Relaxed structures from a DFT study of these cases:
- an O vacancy near the interface of amorphous Al2O3 on amorphous In3GaZn2O8
- an O vacancy with added H near the interface of amorphous Al2O3 on amorphous In3GaZn2O8

They can include metastable forms and reference structures, such as a clean host or a free molecule. Learned potentials proposed many of the starting structures, and made any amorphous part.

A periodic cell (Al52Ga10HIn30O157Zn20, charge +3), relaxed in r2SCAN:
270
Lattice="11 0 0 0 11 0 0 0 26.1985" pbc="T T T"
In 8.85 3.308 0.117
O 0.794 10.192 0.129
In 2.539 3.48 0.548
O 7.193 8.818 0.463
Zn 3.541 0.34 0.767
H 6.591 9.431 0.925
O 9.392 5.053 1.01
In 3.263 7.29 1.116
O 1.195 7.637 1.082
O 5.826 2.811 1.272
Ga 5.758 4.66 1.251
In 9.158 8.827 1.266
O 3.909 5.129 1.361
Zn 7.585 0.891 1.507
In 0.227 5.795 1.514
O 3.241 9.643 1.721
O 8.917 2.235 1.906
Zn 10.918 2.195 1.878
O 3.211 1.927 2.021
Zn 1.272 9.749 2
O 1.011 3.816 2.285
O 6.065 10.977 2.345
O 9.378 7.277 2.533
O 8.861 10.473 2.49
Zn 8.459 5.508 2.624
O 6.531 5.639 2.618
O 0.788 0.633 2.78
In 5.166 1.823 2.976
O 3.883 7.182 3.073
Zn 4.072 5.091 3.406
In 4.255 9.336 3.539
Ga 2.284 1.426 3.569
O 0.617 6.388 3.62
O 0.188 9.26 3.636
Zn 8.752 2.726 3.752
Ga 10.192 10.864 3.792
O 7.084 1.817 4.028
O 9.44 4.471 4.07
O 6.143 8.779 4.113
O 3.736 0.367 4.23
O 4.766 3.492 4.189
Ga 10.207 7.555 4.187
In 7.199 10.567 4.258
In 0.66 4.309 4.361
Zn 2.325 7.03 4.367
O 10.008 1.484 4.631
In 6.494 6.791 4.607
O 2.672 5.196 4.825
O 1.791 2.491 4.966
O 8.556 7.099 5.132
O 2.968 8.662 5.191
Zn 1.177 9.37 5.388
O 8.997 10.146 5.412
In 6.293 2.87 5.668
O 6.894 4.949 5.683
O 10.894 7.972 5.931
O 6.382 0.332 6.068
Zn 4.351 0.414 6.101
In 9 4.929 6.149
O 5.126 6.837 6.217
In 3.137 3.859 6.272
O 0.158 4.78 6.332
In 9.175 1.018 6.528
Zn 1.203 1.524 6.624
O 4.515 2.302 6.612
O 8.114 2.906 6.774
O 1.146 10.587 6.834
In 8.962 8.33 6.929
In 3.922 8.175 7.149
Zn 0.443 6.477 7.157
Zn 5.885 5.456 7.334
O 10.616 2.018 7.529
O 4.293 10.212 7.626
O 9.433 6.334 7.726
O 2.143 2.787 7.798
O 1.842 7.703 7.877
O 7.202 8.664 7.969
O 4.193 4.669 8.066
In 6.459 10.688 8.082
Ga 0.965 9.414 8.223
O 8.401 0.482 8.413
In 4.026 2.488 8.728
O 10.21 9.047 8.741
O 5.975 1.67 8.938
In 7.787 2.75 8.892
O 6.839 4.807 8.922
In 0.382 2.994 9.158
O 4.434 7.938 9.241
Zn 8.653 5.552 9.323
O 9.441 3.808 9.772
O 1.828 9.595 9.845
Zn 2.268 7.467 9.851
In 6.591 8.098 9.928
In 3.972 10.038 9.87
O 3.298 1.005 9.993
In 4.798 5.21 10.055
O 6.103 10.139 10.188
In 9.256 0.092 10.262
Ga 10.161 8.015 10.335
O 10.895 1.288 10.381
O 1.811 3.746 10.438
O 8.51 7.163 10.441
O 0.523 6.865 10.632
Zn 1.543 0.406 10.669
O 4.619 3.246 10.717
O 7.948 1.679 10.916
Zn 5.946 1.656 10.953
O 3.199 6.294 11.082
O 6.021 6.45 11.197
O 9.842 9.483 11.498
Ga 3 2.774 11.593
In 9.208 2.98 11.93
In 1.41 5.309 11.905
O 3.738 9.517 11.983
Zn 7.861 6.376 12.191
O 2.119 1.306 12.318
In 4.497 7.461 12.314
O 10.799 4.064 12.532
O 5.279 1.24 12.695
O 7.958 4.542 12.705
O 6.245 8.589 12.667
Zn 5.498 10.356 12.764
O 2.886 4.084 12.878
O 10.02 1.414 13.284
Ga 9.907 8.947 13.281
O 8.688 7.551 13.53
Ga 0.845 1.48 13.59
In 2.436 9.482 13.594
O 0.61 8.371 13.692
O 3.368 7.554 13.987
O 0.962 5.65 14.127
Ga 5.882 2.01 14.226
O 5.638 3.861 14.293
Al 7.44 4.195 14.346
Al 10.959 4.244 14.265
Zn 3.821 4.477 14.396
O 7.696 2.41 14.493
O 1.276 10.952 14.52
In 7.128 8.577 14.556
O 6.351 10.532 14.653
O 0.903 2.862 14.796
O 9.353 9.936 14.771
Al 0.754 7.133 14.956
In 9.193 1.108 15.208
O 9.489 4.468 15.273
O 7.258 5.663 15.426
O 3.098 9.459 15.668
Al 3.637 7.698 15.812
O 4.015 5.81 15.879
O 10.209 7.292 15.855
O 5.615 7.717 15.906
O 5.255 1.606 15.988
Al 8.93 6.063 16.006
O 1.921 7 16.241
Al 1.823 10.569 16.19
Al 6.186 0.114 16.282
O 2.99 3.572 16.327
Al 9.736 8.991 16.254
Al 5.715 5.888 16.404
Al 1.237 2.689 16.571
Al 2.328 5.264 16.639
O 8.07 8.443 16.602
O 7.879 0.425 16.782
O 2.103 1.171 16.819
O 10.387 2.095 16.793
O 0.262 9.761 16.834
Al 4.508 2.897 16.985
O 0.621 4.428 16.992
Al 9.786 3.745 17.238
O 5.673 4.226 17.298
O 5.529 9.918 17.385
Al 6.51 8.318 17.459
O 8.897 5.315 17.63
O 8.044 3.006 17.772
O 3.87 7.841 17.799
O 6.562 6.472 17.973
Al 7.246 4.554 18.11
O 2.549 10.283 18.179
Al 7.993 1.341 18.276
Al 4.074 9.497 18.263
O 2.486 5.411 18.393
O 4.176 2.016 18.521
Al 0.767 9.663 18.543
Al 2.479 1.159 18.648
O 1.415 2.661 18.654
Al 2.682 7.069 18.834
O 10.226 3.668 19.136
Al 1.15 4.442 19.114
O 1.237 8.033 19.069
O 6.563 0.731 19.161
O 6.804 8.632 19.225
O 0.713 0.311 19.304
O 10.116 9.239 19.26
O 9.294 1.043 19.425
Al 10.844 1.987 19.402
Al 7.208 6.909 19.659
Al 5.259 1.745 19.879
O 7.455 4.864 19.879
Al 9.393 5.127 19.924
O 8.948 6.903 19.883
Al 10.628 7.596 19.912
O 0.172 5.786 19.97
O 4.468 9.552 20.052
Al 6.363 10.1 20.213
Al 9.513 10.509 20.299
O 3.514 6.876 20.382
O 2.914 0.928 20.511
O 2.159 4.224 20.726
Al 1.196 0.309 21.043
O 5.934 3.007 20.976
O 6.006 6.578 20.959
O 0.489 1.992 21.145
O 7.988 10.277 21.098
Al 4.774 7.906 21.187
O 5.421 0.583 21.299
Al 6.154 4.821 21.361
Al 3.024 5.573 21.472
Al 3.756 10.641 21.463
O 10.987 7.744 21.635
O 2.094 9.832 21.57
O 9.567 4.839 21.683
O 10.602 10.606 21.671
O 5.981 9.056 21.836
Al 1.502 3.144 21.943
Al 0.095 5.913 22.122
Al 6.426 1.791 22.282
O 4.435 4.829 22.322
Al 1.667 8.214 22.346
O 1.843 6.404 22.44
O 3.666 8.131 22.626
Al 7.401 9.612 22.597
O 8.154 2.172 22.74
Al 8.698 3.887 22.841
O 7.123 4.784 22.922
O 2.831 2.573 22.997
O 0.691 4.224 23.002
O 3.853 0.012 23.323
Al 10.896 10.338 23.35
O 6.894 0.111 23.509
Al 4.2 3.542 23.536
O 1.052 0.612 23.743
O 5.589 2.434 23.689
O 8.123 8.591 23.788
O 0.818 8.892 23.849
O 10.478 6.279 23.853
Al 2.684 1.145 24.015
Al 8.314 1.061 24.184
Al 4.196 7.938 24.256
Al 5.292 10.867 24.345
O 9.703 0.058 24.439
O 9.439 3.913 24.422
Al 0.045 4.713 24.53
Al 6.752 5.496 24.504
Al 9.333 7.399 24.475
O 5.497 6.754 24.62
O 5.414 9.177 24.725
Al 6.799 8.074 25.06
O 7.914 6.625 25.172
O 4.11 3.541 25.296
O 2.86 7.963 25.382
Al 0.526 0.762 25.516
O 7.554 1.709 25.644
Al 5.729 2.517 25.636
Al 0.994 8.528 25.628
O 2.295 1.405 25.73
O 5.005 0.82 25.754
O 6.632 4.295 25.761
O 10.156 8.179 25.794
O 1.112 4.851 25.915
O 10.734 2.144 26.153

A periodic cell (Al52Ga10HIn30O157Zn20, charge +1), relaxed in r2SCAN:
270
Lattice="11 0 0 0 11 0 0 0 26.1985" pbc="T T T"
O 7.512 9.342 0.203
O 0.328 10.048 0.225
In 8.324 3.451 0.347
In 2.627 3.784 0.616
Zn 3.571 0.331 0.727
Zn 6.912 0.109 0.761
H 5.425 7.779 0.866
O 9.317 5.093 1.056
In 3.545 7.498 1.105
In 9.36 9.079 1.054
O 6.051 3.003 1.242
O 1.39 7.716 1.169
In 0.133 6.048 1.385
O 3.927 5.266 1.452
Zn 0.102 2.494 1.602
O 9.248 2.237 1.747
O 3.252 9.731 1.782
O 3.274 2.055 1.874
Ga 5.636 4.628 2.006
Zn 1.327 9.701 1.973
O 1.13 4.019 2.301
O 9.484 7.499 2.406
O 5.902 10.915 2.447
O 0.868 0.823 2.556
O 8.826 10.492 2.563
Zn 8.551 5.748 2.709
O 6.652 5.956 2.716
In 5.239 1.839 2.853
O 3.854 7.314 3.198
Ga 10.308 0.14 3.424
Ga 2.301 1.625 3.449
Zn 8.836 2.717 3.539
Zn 3.725 5.3 3.5
O 0.556 6.532 3.637
O 0.218 9.475 3.635
In 4.305 9.509 3.576
O 4.987 3.822 3.662
O 7.108 1.95 3.924
O 9.421 4.492 4.074
Ga 10.173 7.765 4.133
O 3.72 0.597 4.183
In 7.288 10.664 4.202
In 0.602 4.462 4.326
Zn 2.217 7.271 4.345
O 6.092 8.948 4.409
O 10.006 1.482 4.601
In 6.416 6.911 4.66
O 1.757 2.641 4.886
O 2.564 5.4 4.982
O 8.544 7.154 5.04
O 2.916 8.877 5.21
Zn 1.102 9.572 5.394
In 6.324 2.947 5.589
O 8.805 10.159 5.646
O 6.838 5.031 5.72
O 10.849 8.114 5.907
O 6.326 0.576 5.998
Zn 4.316 0.65 6.059
In 8.973 4.971 6.122
O 5.04 6.892 6.282
O 4.44 2.623 6.421
O 0.194 4.854 6.365
In 9.179 1.05 6.497
Zn 1.136 1.63 6.492
In 2.886 4.105 6.483
O 8.119 2.97 6.733
In 8.878 8.405 6.892
O 1.065 10.716 6.888
Zn 0.388 6.607 7.093
In 3.889 8.344 7.109
Zn 5.801 5.491 7.357
O 10.584 2.149 7.454
O 4.269 10.395 7.58
O 9.366 6.407 7.674
O 2.118 2.731 7.811
O 1.802 7.803 7.852
O 7.128 8.722 7.991
In 6.436 10.755 7.97
O 4.099 4.75 8.168
Ga 0.914 9.49 8.229
O 8.365 0.558 8.39
In 4.028 2.534 8.678
O 5.94 1.723 8.835
In 7.774 2.773 8.843
O 10.161 9.127 8.778
O 6.792 4.819 8.917
In 0.343 3.005 9.15
O 4.364 8.104 9.232
Zn 8.604 5.596 9.278
O 9.406 3.848 9.724
Zn 2.301 7.521 9.806
O 1.806 9.661 9.84
In 3.946 10.138 9.882
O 3.26 1.097 10.013
In 6.55 8.202 9.952
In 4.827 5.178 10.13
In 9.225 0.06 10.206
O 6.08 10.268 10.166
O 10.84 1.3 10.337
Ga 10.159 8.039 10.339
O 1.832 3.741 10.383
O 8.493 7.208 10.407
O 0.54 6.897 10.584
Zn 1.486 0.427 10.67
O 4.647 3.212 10.708
Zn 5.944 1.575 10.894
O 7.926 1.666 10.865
O 3.209 6.328 11.055
O 6.013 6.511 11.164
O 9.85 9.504 11.513
Ga 3 2.732 11.551
In 1.43 5.309 11.831
In 9.181 2.952 11.88
O 3.72 9.546 12.01
Zn 7.871 6.39 12.145
O 2.08 1.29 12.313
In 4.482 7.495 12.308
O 10.825 4 12.391
O 7.911 4.533 12.578
O 6.252 8.599 12.642
O 5.284 1.235 12.678
O 2.919 4.086 12.814
Zn 5.491 10.357 12.822
O 9.987 1.377 13.266
Ga 9.912 8.962 13.299
O 8.691 7.564 13.488
Ga 0.804 1.429 13.584
In 2.442 9.473 13.648
O 0.615 8.376 13.716
O 0.903 5.662 13.992
O 3.39 7.537 14.006
Al 10.939 4.227 14.117
Ga 5.873 2.062 14.186
O 5.665 3.904 14.243
Al 7.512 4.221 14.273
O 7.691 2.412 14.427
Zn 3.825 4.482 14.363
In 7.12 8.5 14.572
O 1.292 10.954 14.576
O 0.912 2.883 14.7
O 6.328 10.441 14.671
O 9.395 9.917 14.816
Al 0.739 7.084 14.932
O 9.422 4.506 14.978
In 9.118 1.069 15.195
O 7.267 5.71 15.341
O 3.043 9.387 15.724
O 10.195 7.248 15.844
O 5.233 1.571 15.909
O 4.035 5.766 15.897
Al 8.963 5.959 15.937
Al 3.622 7.633 15.854
O 5.603 7.683 15.935
O 1.902 6.877 16.212
Al 6.125 0.062 16.285
O 2.994 3.521 16.253
Al 9.751 8.952 16.308
Al 1.797 10.528 16.27
Al 5.757 5.851 16.381
Al 1.206 2.638 16.451
O 8.063 8.464 16.616
O 10.372 2.058 16.659
Al 2.36 5.186 16.684
O 7.81 0.393 16.779
O 2.038 1.151 16.876
Al 4.532 2.875 16.931
O 0.269 9.719 16.939
O 0.637 4.292 17.042
O 5.731 4.179 17.208
Al 9.774 3.562 17.41
O 5.477 9.851 17.398
O 8.885 5.147 17.513
Al 6.521 8.277 17.481
O 8.031 2.878 17.829
O 3.833 7.75 17.863
O 6.612 6.406 17.958
Al 7.257 4.454 18.108
O 2.566 10.27 18.221
Al 7.91 1.221 18.335
Al 4.059 9.407 18.336
O 4.199 2.049 18.435
O 2.541 5.289 18.437
Al 2.544 1.149 18.695
Al 0.812 9.61 18.677
O 1.415 2.555 18.85
Al 2.691 6.948 18.947
Al 1.117 4.355 19.095
O 6.458 0.628 19.166
O 10.181 3.478 19.2
O 1.315 7.994 19.169
O 6.803 8.555 19.239
O 10.127 9.071 19.266
O 9.31 0.875 19.368
O 0.045 5.733 19.484
O 0.743 0.17 19.604
Al 10.872 1.837 19.568
Al 7.203 6.824 19.677
Al 5.06 1.583 19.95
O 7.486 4.743 19.872
Al 10.652 7.428 19.917
Al 9.424 5.027 19.974
O 8.912 6.801 20.031
O 4.503 9.377 20.137
Al 6.366 10.014 20.276
Al 9.471 10.34 20.26
O 3.342 0.909 20.381
O 3.407 6.768 20.545
O 1.889 4.291 20.91
O 5.909 6.412 20.855
O 5.849 2.888 20.988
O 7.957 10.198 21.067
O 0.413 1.882 21.304
Al 6.153 4.684 21.335
Al 4.798 7.787 21.253
O 5.556 0.391 21.371
Al 0.917 0.154 21.497
Al 3.784 10.532 21.455
O 0.126 7.426 21.639
O 2.094 9.805 21.584
O 9.809 4.634 21.657
Al 2.938 5.507 21.686
O 10.38 10.346 21.76
O 6.131 8.795 21.96
Al 1.377 3.076 22.08
Al 6.497 1.695 22.264
O 4.382 4.68 22.385
Al 1.683 8.126 22.408
Al 0.089 5.739 22.536
O 3.633 8.127 22.616
O 8.129 2.311 22.696
Al 7.531 9.545 22.652
O 7.161 4.918 22.85
O 1.849 6.289 22.828
O 2.763 2.38 22.993
Al 8.787 4.09 23.007
O 0.659 4.032 23.324
O 3.958 10.878 23.274
O 0.987 0.401 23.426
Al 10.391 9.915 23.447
O 7.072 0.087 23.539
Al 4.141 3.339 23.53
O 8.912 8.809 23.515
O 5.524 2.222 23.68
O 9.828 5.835 23.817
Al 2.623 0.818 23.856
O 0.723 8.779 23.882
Al 8.49 1.405 24.229
Al 4.148 8.006 24.255
Al 5.419 10.918 24.31
Al 6.555 5.625 24.405
Al 9.232 7.303 24.495
O 9.807 0.253 24.561
O 9.365 3.31 24.588
O 5.186 6.672 24.694
O 5.404 9.199 24.755
Al 0.081 3.822 24.946
O 7.61 6.931 25.065
Al 0.497 0.58 25.345
O 4.035 3.37 25.305
O 6.663 4.22 25.41
O 2.822 8.128 25.379
O 2.317 0.574 25.53
Al 5.751 2.593 25.596
Al 1.016 8.417 25.648
O 7.496 1.655 25.687
Al 6.429 8.11 25.72
O 10.291 7.715 25.841
O 5.177 0.768 25.866
O 0.448 2.305 25.856
O 1.042 4.925 25.96

A periodic cell (Al52Ga10HIn30O157Zn20, charge +1), relaxed in r2SCAN:
270
Lattice="11 0 0 0 11 0 0 0 26.1985" pbc="T T T"
Ga 5.027 4.799 0.036
O 0.316 10.068 0.189
O 7.638 9.576 0.26
In 8.111 3.549 0.385
Zn 3.585 0.304 0.758
In 2.328 3.653 0.756
H 5.523 7.658 0.824
O 5.818 3.118 0.933
O 9.137 5.128 1.102
In 9.433 9.045 1.139
Zn 7.546 0.421 1.154
O 3.746 5.292 1.234
In 3.347 7.516 1.151
O 1.221 7.744 1.176
In 10.993 6.012 1.488
O 8.939 2.117 1.652
Zn 10.859 2.219 1.708
O 3.213 9.703 1.774
O 3.225 2.022 1.893
Zn 1.269 9.796 1.993
O 5.963 0.171 2.349
O 0.842 3.837 2.298
O 9.437 7.441 2.456
O 8.863 10.523 2.576
O 0.802 0.719 2.663
In 5.316 2.12 2.725
Zn 8.28 5.736 2.739
O 6.439 5.995 2.986
O 3.909 7.294 3.107
Zn 4.577 5.323 3.249
Ga 2.309 1.508 3.49
Zn 8.864 2.793 3.515
O 0.591 6.466 3.624
In 4.255 9.45 3.594
O 0.224 9.373 3.667
Ga 10.215 10.964 3.79
O 7.16 2.02 3.91
O 9.41 4.553 4.039
O 4.816 3.588 4.069
O 3.628 0.413 4.248
Ga 10.233 7.682 4.168
In 7.219 10.785 4.181
In 0.666 4.397 4.342
Zn 2.372 7.041 4.325
O 6.1 9.052 4.359
O 10.043 1.605 4.574
O 2.71 5.228 4.739
In 6.506 7.04 4.782
O 1.804 2.558 4.904
O 8.608 7.229 5.125
O 2.976 8.68 5.219
Zn 1.229 9.451 5.389
O 9.012 10.27 5.426
In 6.345 2.999 5.576
O 6.9 5.072 5.791
O 10.919 8.084 5.947
Zn 4.393 0.579 6.034
O 6.445 0.575 6.027
In 9.007 5.019 6.116
In 3.151 3.96 6.213
O 0.16 4.848 6.33
O 5.156 6.963 6.373
In 9.164 1.145 6.466
Zn 1.244 1.579 6.544
O 4.564 2.466 6.565
O 8.154 3.01 6.76
In 8.996 8.458 6.915
O 1.252 10.649 6.851
Zn 0.451 6.559 7.126
In 3.903 8.324 7.165
Zn 5.875 5.501 7.401
O 10.673 1.974 7.521
O 4.337 10.367 7.593
O 2.165 2.858 7.731
O 9.444 6.441 7.712
O 1.84 7.779 7.9
O 7.237 8.777 7.978
In 6.465 10.788 8.02
O 4.183 4.742 8.122
Ga 0.984 9.492 8.227
O 8.403 0.566 8.362
In 4.033 2.575 8.691
O 10.221 9.175 8.783
O 5.967 1.734 8.909
In 7.791 2.801 8.861
O 6.859 4.832 8.977
In 0.411 3.041 9.096
Zn 8.674 5.609 9.285
O 4.409 8.105 9.277
O 9.476 3.857 9.703
Zn 2.325 7.535 9.847
In 6.598 8.198 9.926
O 1.845 9.68 9.853
In 3.986 10.163 9.893
O 3.261 1.116 9.992
In 4.852 5.203 10.104
In 9.29 0.095 10.169
O 6.118 10.248 10.186
Ga 10.19 8.065 10.341
O 10.867 1.375 10.393
O 1.86 3.759 10.387
O 8.53 7.228 10.415
O 0.565 6.925 10.622
Zn 1.501 0.456 10.665
O 4.66 3.248 10.733
Zn 5.984 1.651 10.927
O 7.973 1.683 10.861
O 3.236 6.329 11.073
O 6.046 6.52 11.166
O 9.884 9.533 11.509
Ga 3.017 2.752 11.556
In 9.265 2.956 11.838
In 1.453 5.322 11.847
O 3.751 9.562 12.015
Zn 7.897 6.383 12.139
O 2.118 1.298 12.32
In 4.516 7.51 12.299
O 10.855 4.034 12.421
O 7.976 4.528 12.597
O 5.316 1.25 12.684
O 6.277 8.609 12.652
O 2.913 4.085 12.837
Zn 5.531 10.372 12.799
O 10.016 1.401 13.279
Ga 9.932 8.969 13.286
O 8.717 7.565 13.488
Ga 0.835 1.444 13.583
In 2.462 9.48 13.638
O 0.631 8.386 13.73
O 0.933 5.667 14.034
O 3.409 7.546 13.998
Al 10.963 4.236 14.149
Ga 5.892 2.069 14.198
O 5.688 3.915 14.242
Al 7.539 4.217 14.278
Zn 3.852 4.504 14.35
O 7.702 2.417 14.467
In 7.147 8.519 14.562
O 1.309 10.958 14.566
O 0.93 2.884 14.718
O 6.344 10.457 14.67
O 9.399 9.922 14.805
Al 0.754 7.1 14.95
O 9.458 4.492 15.052
In 9.143 1.074 15.192
O 7.289 5.703 15.354
O 3.058 9.394 15.727
Al 3.636 7.641 15.839
O 5.242 1.58 15.919
O 4.041 5.772 15.889
O 10.21 7.26 15.86
O 5.614 7.688 15.923
Al 8.975 5.977 15.96
O 1.919 6.897 16.231
Al 6.139 0.072 16.281
O 2.997 3.528 16.271
Al 9.756 8.965 16.297
Al 1.806 10.534 16.254
Al 5.763 5.857 16.368
Al 1.22 2.643 16.468
O 8.072 8.465 16.611
O 10.388 2.056 16.675
Al 2.37 5.194 16.68
O 7.827 0.391 16.78
O 2.05 1.15 16.873
Al 4.531 2.879 16.935
O 0.272 9.736 16.925
O 0.64 4.309 17.04
O 5.724 4.19 17.211
Al 9.779 3.585 17.367
O 5.484 9.86 17.392
O 8.893 5.176 17.547
Al 6.523 8.284 17.463
O 8.036 2.897 17.796
O 6.612 6.418 17.948
O 3.846 7.75 17.86
Al 7.257 4.466 18.089
O 2.57 10.272 18.225
Al 7.917 1.244 18.317
Al 4.06 9.409 18.314
O 4.189 2.051 18.439
O 2.537 5.297 18.441
Al 2.531 1.153 18.688
Al 0.807 9.625 18.657
O 1.415 2.572 18.832
Al 2.671 6.966 18.919
O 6.458 0.652 19.147
Al 1.092 4.37 19.07
O 1.294 8.007 19.143
O 10.182 3.496 19.177
O 6.802 8.571 19.224
O 10.118 9.094 19.255
O 9.309 0.901 19.363
O 0.032 5.757 19.46
O 0.752 0.191 19.576
Al 10.871 1.858 19.55
Al 7.189 6.843 19.662
Al 5.052 1.593 19.942
O 7.465 4.744 19.856
Al 9.415 5.043 19.93
Al 10.639 7.447 19.899
O 8.895 6.813 20.029
O 4.503 9.38 20.129
Al 6.36 10.042 20.227
Al 9.465 10.365 20.245
O 3.308 0.926 20.389
O 3.355 6.815 20.54
O 5.877 6.423 20.821
O 1.824 4.306 20.925
O 5.838 2.877 20.988
O 7.941 10.224 21.038
O 5.531 0.392 21.343
O 0.417 1.887 21.296
Al 6.125 4.678 21.26
Al 4.776 7.796 21.252
Al 3.771 10.538 21.421
Al 0.943 0.161 21.453
O 9.803 4.639 21.624
Al 2.886 5.532 21.649
O 0.114 7.433 21.624
O 2.094 9.78 21.563
O 10.392 10.384 21.729
O 6.124 8.776 21.981
Al 1.327 3.097 22.111
Al 6.47 1.67 22.288
O 4.346 4.697 22.286
Al 1.667 8.122 22.407
Al 0.038 5.76 22.523
Al 7.525 9.575 22.615
O 8.105 2.328 22.688
O 3.635 8.058 22.666
O 7.145 4.955 22.77
O 1.806 6.274 22.838
O 2.738 2.409 23.027
Al 8.77 4.134 22.973
O 3.931 10.842 23.237
O 1.003 0.383 23.424
O 0.567 4.024 23.368
Al 10.421 9.994 23.425
O 6.96 0.064 23.507
Al 4.117 3.409 23.47
O 8.935 8.905 23.462
O 5.519 2.353 23.665
O 9.697 5.892 23.752
Al 2.638 0.82 23.868
O 0.699 8.781 23.874
Al 8.543 1.538 24.244
Al 6.573 5.829 24.202
Al 4.082 7.799 24.314
Al 5.363 10.676 24.272
Al 9.178 7.404 24.424
O 9.813 0.342 24.536
O 9.276 3.355 24.608
O 4.921 6.274 24.681
O 5.35 8.996 24.789
O 7.466 7.189 24.899
Al 10.992 3.824 25
Al 0.498 0.605 25.348
O 3.984 3.507 25.279
O 6.671 4.571 25.4
O 2.748 8.045 25.399
Al 5.683 2.252 25.51
O 2.303 0.668 25.551
O 7.434 1.709 25.62
Al 0.931 8.4 25.647
O 5.022 0.636 25.694
O 10.194 7.739 25.807
O 0.376 2.313 25.935
Al 6.545 8.358 25.919
O 0.9 4.946 26.018
